Relaxed structures: Pd on CdSe(10-10)

The contact is strained to fit the semiconductor's face, in one or more orientations, and the learned potential PET-MAD chose the terminations. DFT then relaxed each cell, with the semiconductor's middle held.

A periodic cell with two interfaces (Cd42Pd79Se42), relaxed in r2SCAN:
163
Lattice="0 7.0889 0 -13.0384 0 0 5.2355 2.3485 37.4667" pbc="T T T"
Se -8.692 0.879 0.627
Se -4.346 0.879 0.627
Se 0 0.879 0.627
Cd -8.692 3.544 0.627
Cd -4.346 3.544 0.627
Cd 0 3.544 0.627
Se -8.692 4.424 3.136
Se -4.346 4.424 3.136
Se 0 4.424 3.136
Cd -8.692 7.088 3.136
Cd -4.346 7.088 3.136
Cd 0 7.088 3.136
Se -10.865 0.879 4.391
Se -6.519 0.879 4.391
Se -2.173 0.879 4.391
Cd -10.865 3.544 4.391
Cd -6.519 3.544 4.391
Cd -2.173 3.544 4.391
Se -6.523 4.394 6.862
Se -10.948 4.462 6.888
Cd -6.486 7.043 6.87
Cd -2.163 7.023 6.895
Cd -10.899 7.114 6.876
Se -2.247 4.361 6.965
Se -8.69 0.914 8.027
Cd -8.76 3.557 8.037
Se 0.007 0.939 8.126
Se -4.343 0.762 8.164
Cd -4.473 3.446 8.272
Cd -0.04 3.605 8.268
Se -8.241 4.74 10.398
Cd -4.487 6.623 10.547
Cd -8.9 7.334 10.577
Pd -5.853 4.209 10.696
Se 0.175 4.818 10.733
Cd 0.61 7.461 10.679
Se -3.462 4.024 10.82
Se -10.616 2.459 10.927
Se -2.093 1.013 11.235
Se -6.438 1.486 11.325
Pd -8.814 3.362 12.531
Pd 1.307 3.752 12.712
Pd -3.331 2.355 12.846
Pd -10.753 1.175 12.952
Pd -0.509 1.706 13.041
Cd -1.455 4.289 13.058
Pd -4.224 4.883 13.106
Cd -6.976 5.412 13.084
Cd -9.918 5.738 13.127
Pd -5.152 7.409 13.12
Pd -8.039 7.887 13.128
Pd -6.103 2.905 13.247
Pd 0.39 6.254 13.194
Pd -2.41 6.842 13.236
Pd -10.421 2.922 15.133
Pd -0.14 3.389 15.307
Pd -8.554 4.913 15.345
Pd -9.52 7.462 15.348
Pd 0.774 7.946 15.328
Pd -2.037 1.413 15.375
Pd -4.799 1.896 15.405
Pd -7.68 2.407 15.377
Pd -2.985 3.907 15.379
Pd -5.785 4.412 15.419
Pd 1.669 5.392 15.421
Pd -1.135 5.917 15.441
Pd -3.945 6.43 15.392
Pd -6.709 6.982 15.412
Pd -6.364 1.467 17.64
Pd -9.17 1.963 17.582
Pd 1.135 2.468 17.567
Pd -1.683 2.974 17.613
Pd -10.08 4.477 17.608
Pd -2.642 5.498 17.645
Pd -5.44 6.019 17.643
Pd -8.245 6.515 17.622
Pd 2.019 7.016 17.634
Pd -0.741 7.533 17.611
Pd -3.545 8.034 17.622
Pd -4.501 3.481 17.66
Pd -7.302 3.988 17.654
Pd 0.155 4.977 17.653
Pd -0.388 2.018 19.849
Pd -2.276 7.09 19.847
Pd 2.394 1.525 19.888
Pd -3.216 2.54 19.883
Pd -6.027 3.041 19.906
Pd -8.815 3.543 19.902
Pd 1.453 4.037 19.902
Pd -1.365 4.527 19.909
Pd -4.147 5.055 19.899
Pd -6.945 5.57 19.896
Pd -9.738 6.073 19.898
Pd 0.515 6.564 19.884
Pd -5.075 7.6 19.867
Pd -7.88 8.1 19.869
Pd -1.912 1.59 22.064
Pd -4.754 2.1 22.106
Pd -1.025 6.112 22.089
Pd -3.795 6.634 22.088
Pd -6.59 7.134 22.119
Pd 0.888 8.147 22.099
Pd -7.55 2.571 22.153
Pd 2.755 3.075 22.243
Pd -0.066 3.572 22.191
Pd -2.876 4.093 22.237
Pd -5.648 4.615 22.175
Pd -8.469 5.134 22.16
Pd 1.815 5.59 22.157
Pd -9.383 7.669 22.183
Pd -3.437 8.326 24.231
Pd -0.698 7.788 24.273
Pd -6.161 1.625 24.359
Cd -7.194 4.115 24.42
Pd 0.221 5.163 24.352
Pd -8.076 6.652 24.41
Pd 2.168 7.228 24.384
Pd 3.016 4.676 24.531
Pd -2.526 5.742 24.45
Pd -5.307 6.176 24.469
Cd 1.255 2.646 24.617
Cd -1.663 3.185 24.649
Pd -4.417 3.675 24.572
Pd -9.033 2.145 24.822
Se 0.506 6.801 26.119
Se -3.734 7.035 26.181
Se -7.476 8.009 26.33
Cd 3.215 6.424 26.799
Se -9.043 3.818 26.853
Cd -6.282 5.479 27.037
Se -0.306 3.2 27.073
Se -4.471 3.53 27.063
Cd -2.045 5.132 27.217
Cd -5.589 2.285 29.21
Cd 3.109 2.567 29.197
Cd -1.251 2.199 29.306
Se -1.423 6.644 29.355
Se -5.728 6.727 29.361
Se 2.978 6.957 29.36
Se -7.721 3.257 30.538
Cd 0.806 5.873 30.55
Se -3.417 3.142 30.565
Se 0.933 3.225 30.585
Cd -3.577 5.797 30.629
Cd -7.922 5.925 30.58
Cd -7.803 2.348 33.075
Cd -3.457 2.348 33.075
Cd 0.889 2.348 33.075
Se -7.803 6.772 33.075
Se -3.457 6.772 33.075
Se 0.889 6.772 33.075
Se -5.63 3.228 34.33
Se -1.284 3.228 34.33
Se 3.062 3.228 34.33
Cd -5.63 5.893 34.33
Cd -1.284 5.893 34.33
Cd 3.062 5.893 34.33
Cd -5.63 2.348 36.839
Cd -1.284 2.348 36.839
Cd 3.062 2.348 36.839
Se -5.63 6.772 36.839
Se -1.284 6.772 36.839
Se 3.062 6.772 36.839

A periodic cell with two interfaces (Cd28Pd50Se28), relaxed in r2SCAN:
106
Lattice="4.3461 7.0889 0 -4.3461 7.0889 0 1.2122 -4.3149 37.0123" pbc="T T T"
Se 0 0.879 0.627
Cd 0 3.544 0.627
Se 0 7.968 0.627
Cd 0 10.633 0.627
Cd 0 0 3.136
Se 0 4.424 3.136
Cd 0 7.089 3.136
Se 0 11.513 3.136
Cd -2.173 3.544 4.391
Cd 2.173 3.544 4.391
Se -2.173 7.968 4.391
Se 2.173 7.968 4.391
Cd -2.119 6.979 6.839
Se -2.096 4.361 6.894
Se 2.209 4.422 6.926
Cd 2.213 7.075 6.895
Se 0.098 0.876 8.083
Se -0.012 7.992 8.079
Cd 0.085 10.653 8.141
Cd 0.068 3.566 8.3
Se -0.348 5.048 10.432
Pd 0.867 7.212 10.362
Cd -0.183 -0.028 10.555
Cd -1.638 8.335 10.622
Se 2.12 9.245 10.635
Se -0.55 11.235 10.801
Pd 1.004 10.191 12.568
Cd -1.836 5.426 12.703
Cd 1.318 5.55 12.657
Pd 2.642 7.959 12.674
Pd 1.212 0.723 12.791
Pd 2.539 3.107 12.767
Pd 4.056 5.538 12.838
Pd -0.264 7.751 12.901
Se -0.049 2.839 13.298
Pd -1.745 2.38 15.013
Pd -3.148 4.727 15.045
Pd -0.207 4.735 14.971
Pd -0.254 -0.004 15.059
Pd 2.666 4.731 15.085
Pd -1.667 7.052 15.097
Pd 1.242 7.091 15.057
Pd -0.222 9.467 15.052
Pd 1.318 2.314 15.163
Pd 1.222 -0.7 17.293
Pd -0.237 1.657 17.295
Pd 2.713 1.655 17.316
Pd -1.678 4.03 17.289
Pd 1.222 4.015 17.319
Pd 4.132 4.023 17.299
Pd -0.209 6.36 17.287
Pd 2.676 6.376 17.294
Pd 1.228 8.754 17.272
Pd 1.255 0.971 19.51
Pd -0.222 3.311 19.532
Pd 2.668 3.327 19.543
Pd 1.224 5.673 19.517
Pd 4.155 5.68 19.538
Pd -0.222 8.037 19.53
Pd 2.672 8.041 19.498
Pd 1.24 10.4 19.54
Pd -1.684 5.681 19.556
Pd -0.151 0.216 21.691
Pd 2.693 5.013 21.746
Pd 1.211 7.343 21.696
Pd -0.251 9.745 21.727
Pd -1.641 2.608 21.782
Pd 1.276 2.652 21.787
Pd -3.102 4.944 21.848
Pd -0.236 4.99 21.756
Pd -1.663 7.36 21.8
Se 0.079 1.639 23.669
Pd 2.699 6.8 23.947
Pd 1.062 9.057 23.866
Pd -0.24 6.671 23.987
Pd 1.264 -0.495 24.137
Pd -1.631 4.252 24.088
Pd 4.086 4.336 24.097
Cd 1.251 4.411 24.06
Pd 2.599 1.964 24.26
Se 1.249 7.513 25.833
Cd -0.437 -0.87 26.306
Cd 1.218 10.295 26.263
Se 2.955 3.532 26.434
Cd -1.571 6.804 26.362
Se -0.713 4.105 26.531
Se -0.867 0.043 28.803
Cd -0.863 2.697 28.802
Se -1.02 7.259 28.93
Cd 3.329 2.793 29.026
Se -3.075 3.598 30.087
Cd 1.23 6.389 30.052
Cd 1.229 -0.836 30.167
Se 1.166 3.73 30.171
Se 1.212 0.109 32.621
Cd 1.212 2.774 32.621
Se 1.212 7.198 32.621
Cd 1.212 9.863 32.621
Se -0.961 3.653 33.876
Se 3.385 3.653 33.876
Cd -0.961 6.318 33.876
Cd 3.385 6.318 33.876
Se -0.961 0.109 36.385
Se 3.385 0.109 36.385
Cd -0.961 2.774 36.385
Cd 3.385 2.774 36.385

A periodic cell with two interfaces (Cd21Pd54Se26), relaxed in r2SCAN:
101
Lattice="4.3461 7.0889 0 -4.3461 7.0889 0 0.4301 3.2596 34.1204" pbc="T T T"
Se 0 0.879 0.627
Cd 0 3.544 0.627
Se 0 7.968 0.627
Cd 0 10.633 0.627
Se 0 4.424 3.136
Cd 0 7.088 3.136
Se 0 11.513 3.136
Cd 0 14.177 3.136
Se -2.173 7.968 4.391
Se 2.173 7.968 4.391
Cd -2.173 10.633 4.391
Cd 2.173 10.633 4.391
Se -2.258 4.485 6.844
Se 2.225 4.412 6.88
Cd 2.215 7.088 6.899
Cd -2.281 7.173 6.931
Cd -0.04 3.584 7.998
Se -0.005 7.813 8.139
Cd 0.017 10.475 8.129
Se 4.294 8.039 8.245
Se 2.412 5.757 10.234
Se 2.285 11.251 10.325
Se -2.163 9.648 10.381
Pd 0.226 1.241 10.85
Pd 0.374 4.222 10.807
Cd 0.137 7.141 10.83
Pd 0.28 9.894 10.93
Pd 0.37 12.702 10.951
Pd 2.617 7.07 12.244
Pd -1.641 5.609 12.274
Pd -1.719 8.359 12.341
Pd 2.674 9.817 12.257
Pd -1.71 11.272 12.284
Pd 0.652 2.749 13.476
Pd 0.675 5.599 13.503
Pd 0.658 8.448 13.474
Pd 0.676 11.261 13.493
Pd 0.647 14.073 13.475
Pd -1.304 4.166 14.703
Pd -1.31 7.001 14.676
Pd 3.027 8.419 14.65
Pd -1.311 9.854 14.707
Pd -1.306 12.672 14.695
Pd 1.073 4.164 15.905
Pd 1.071 7.013 15.886
Pd -3.281 8.411 15.877
Pd 1.076 9.839 15.902
Pd 1.076 12.68 15.902
Pd -0.885 5.581 17.095
Pd 3.454 7.009 17.092
Pd -0.897 8.42 17.09
Pd 3.456 9.83 17.095
Pd -0.879 11.262 17.104
Pd 1.499 5.59 18.292
Pd -2.856 7.001 18.3
Pd 1.49 8.418 18.3
Pd -2.855 9.834 18.291
Pd 1.507 11.255 18.309
Pd -0.472 4.168 19.496
Pd -0.473 6.997 19.504
Pd 3.873 8.425 19.517
Pd -0.468 9.842 19.494
Pd -0.464 12.665 19.502
Pd 1.911 6.988 20.698
Pd -2.445 8.433 20.703
Pd 1.908 9.823 20.728
Pd -2.444 11.255 20.704
Pd 1.909 12.692 20.727
Pd -0.097 2.73 21.927
Pd -0.098 5.613 21.914
Pd -0.098 8.333 21.861
Pd -0.055 11.259 21.931
Pd -0.081 14.165 21.885
Pd 2.296 5.611 23.24
Pd 2.342 8.333 23.319
Pd -2.075 9.83 23.259
Pd -2.012 7.082 23.356
Pd 2.239 11.24 23.388
Se 0.358 4.201 23.838
Se 0.349 9.597 23.816
Se 0.366 12.892 23.859
Se -1.734 7.553 25.895
Se 2.627 7.765 25.867
Cd -1.784 10.194 26.07
Cd 2.615 10.4 26.119
Cd 0.5 6.903 27.174
Cd 0.415 13.944 27.195
Se 0.476 4.212 27.292
Se 0.367 11.261 27.252
Cd 0.43 3.259 29.729
Se 0.43 7.684 29.729
Cd 0.43 10.348 29.729
Se 0.43 14.772 29.729
Cd -1.743 6.804 30.984
Cd 2.603 6.804 30.984
Se -1.743 11.228 30.984
Se 2.603 11.228 30.984
Se -1.743 7.684 33.493
Se 2.603 7.684 33.493
Cd -1.743 10.348 33.493
Cd 2.603 10.348 33.493

A periodic cell with two interfaces (Cd26Pd54Se27), relaxed in r2SCAN:
107
Lattice="4.3461 7.0889 0 -4.3461 7.0889 0 2.5899 0.6311 37.1281" pbc="T T T"
Se 0 0.879 0.627
Cd 0 3.544 0.627
Se 0 7.968 0.627
Cd 0 10.633 0.627
Se 0 4.424 3.136
Cd 0 7.088 3.136
Cd 4.346 7.089 3.136
Se 0 11.513 3.136
Cd 2.173 3.544 4.391
Se -2.173 7.968 4.391
Se 2.173 7.968 4.391
Cd 2.173 10.633 4.391
Cd 2.171 7.059 6.848
Se 2.245 4.407 6.885
Cd -2.146 7.027 6.902
Se 2.161 11.466 6.943
Se 4.335 7.987 8.03
Cd 0.059 3.584 8.137
Se 0.039 7.876 8.173
Cd -0.003 10.532 8.242
Pd 1.503 4.074 10.465
Cd 0.754 6.763 10.514
Cd 3.681 7.564 10.528
Se -0.29 11.709 10.696
Se -1.002 3.556 10.851
Se -2.161 8.55 11.104
Pd 2.634 5.909 12.419
Pd 1.978 8.568 12.433
Pd 1.515 11.233 12.438
Pd 0.359 2.317 12.534
Pd 1.091 13.863 12.522
Pd -0.101 5.061 12.576
Pd -1.154 10.292 12.586
Pd -0.582 7.656 12.65
Pd 1.537 4.144 14.542
Pd 1.041 6.764 14.489
Pd 3.677 7.651 14.493
Pd -2.315 8.584 14.531
Pd 3.13 10.322 14.481
Pd -0.077 12.104 14.453
Pd -1.724 5.897 14.576
Pd 0.486 9.432 14.556
Pd 0.421 2.356 16.481
Pd -0.088 5.008 16.49
Pd 2.647 5.885 16.489
Pd -0.623 7.665 16.468
Pd 2.093 8.54 16.477
Pd -1.188 10.325 16.475
Pd 1.519 11.216 16.479
Pd 0.983 13.882 16.481
Pd 1.525 4.13 18.43
Pd -1.717 5.903 18.415
Pd 3.704 7.67 18.434
Pd -2.262 8.559 18.43
Pd 0.46 9.431 18.402
Pd 3.146 10.331 18.428
Pd -0.093 12.1 18.449
Pd 1.011 6.788 18.453
Pd 0.437 2.362 20.358
Pd -0.132 5.023 20.392
Pd 2.621 5.895 20.398
Pd 5.349 6.781 20.365
Pd -0.601 7.669 20.401
Pd 2.075 8.567 20.417
Pd -1.154 10.309 20.364
Pd 1.499 11.209 20.399
Pd 2.097 1.451 22.284
Pd 1.507 4.037 22.303
Pd 3.145 10.313 22.323
Pd 4.231 5.02 22.373
Pd -1.784 5.901 22.372
Pd 1.002 6.825 22.4
Pd 3.771 7.677 22.404
Pd 0.416 9.469 22.464
Se 2.452 5.566 23.988
Pd 0.555 2.34 24.327
Pd -0.039 4.972 24.312
Pd 1.551 11.212 24.322
Cd -0.805 7.694 24.364
Cd 2.215 8.615 24.481
Pd 5.308 6.739 24.577
Pd 3.134 3.34 24.801
Se 2.694 12.628 26.03
Se 4.234 8.13 26.395
Se 0.314 8.934 26.486
Cd 0.985 3.745 26.578
Cd 0.147 11.739 26.67
Cd 0.402 7.639 28.799
Se 0.514 4.945 28.909
Cd 4.748 7.78 29.027
Se 4.758 5.132 29.202
Se 2.633 1.454 30.202
Se 2.515 8.58 30.209
Cd 2.659 11.227 30.213
Cd 2.598 4.1 30.295
Se 2.59 5.055 32.737
Cd -1.756 7.72 32.737
Cd 2.59 7.72 32.737
Se 2.59 12.144 32.737
Cd 0.417 4.175 33.992
Se 0.417 8.599 33.992
Se 4.763 8.599 33.992
Cd 0.417 11.264 33.992
Se 0.417 5.055 36.501
Se 4.763 5.055 36.501
Cd 0.417 7.72 36.501
Cd 4.763 7.72 36.501
